Relaxed structures: K6O2S

In K6O2S, a fraction x of the K atoms was replaced by Na. Every composition used one cell of 9 atoms with 6 of these sites, and the atoms and the lattice relaxed.

K6O2S (P-31m), relaxed in PBEsol (our DFT code):
{"group": "P-31m", "cell": {"a": 6.871, "c": 6.594}, "sites": [["K", "6k", 0, 0.3703, 0.2121], ["O", "2c", "1/3", "2/3", 0], ["S", "1b", 0, 0, 0.5]]}

K6O2S (P-31m), relaxed in LDA (VASP):
{"group": "P-31m", "cell": {"a": 6.737, "c": 6.464}, "sites": [["K", "6k", 0, 0.3727, 0.2148], ["O", "2c", "1/3", "2/3", 0], ["S", "1b", 0, 0, 0.5]]}

K3Na3O2S (Cm), relaxed in LDA (VASP):
{"group": "Cm", "cell": {"a": 6.279, "b": 10.742, "c": 6.029, "beta": 90.11}, "sites": [["K", "2a", 0.1085, 0.5, 0.2726], ["K", "4b", 0.301, 0.3097, 0.7498], ["Na", "2a", 0.3632, 0, 0.8444], ["Na", "4b", 0.176, 0.1839, 0.1838], ["O", "4b", 0.4896, 0.1688, 0.0118], ["S", "2a", 0.0951, 0, 0.4923]]}

K3Na3O2S (Cm), relaxed in r2SCAN (our DFT code):
{"group": "Cm", "cell": {"a": 6.432, "b": 10.954, "c": 6.184, "beta": 90.32}, "sites": [["K", "2a", 0.3915, 0, 0.7286], ["K", "4b", 0.2002, 0.1898, 0.2488], ["Na", "2a", 0.1369, 0.5, 0.1523], ["Na", "4b", 0.3229, 0.3154, 0.8189], ["O", "4b", 0.0122, 0.3308, 0.9877], ["S", "2a", 0.4011, 0.5, 0.5083]]}

KNa5O2S (Cm), relaxed in LDA (VASP):
{"group": "Cm", "cell": {"a": 6.038, "b": 10.589, "c": 5.726, "beta": 95.45}, "sites": [["K", "2a", 0.4044, 0, 0.2663], ["Na", "2a", 0.1228, 0.5, 0.8114], ["Na", "4b", 0.1701, 0.1825, 0.7859], ["Na", "4b", 0.3373, 0.3176, 0.1844], ["O", "4b", 0.0036, 0.3293, 0.9866], ["S", "2a", 0.4507, 0.5, 0.5084]]}

KNa5O2S (Cm), relaxed in r2SCAN (our DFT code):
{"group": "Cm", "cell": {"a": 6.167, "b": 10.773, "c": 5.845, "beta": 95.64}, "sites": [["K", "2a", 0.0957, 0.5, 0.7333], ["Na", "2a", 0.3783, 0, 0.1862], ["Na", "4b", 0.1632, 0.1824, 0.818], ["Na", "4b", 0.3289, 0.317, 0.2128], ["O", "4b", 0.4957, 0.1715, 0.0141], ["S", "2a", 0.0504, 0, 0.4905]]}

Na6O2S (P-31m), relaxed in LDA (VASP):
{"group": "P-31m", "cell": {"a": 5.989, "c": 5.537}, "sites": [["Na", "6k", 0, 0.3656, 0.2062], ["O", "2c", "1/3", "2/3", 0], ["S", "1b", 0, 0, 0.5]]}

Na6O2S (P-31m), relaxed in r2SCAN (our DFT code):
{"group": "P-31m", "cell": {"a": 6.092, "c": 5.649}, "sites": [["Na", "6k", 0, 0.3663, 0.2047], ["O", "2c", "1/3", "2/3", 0], ["S", "1b", 0, 0, 0.5]]}
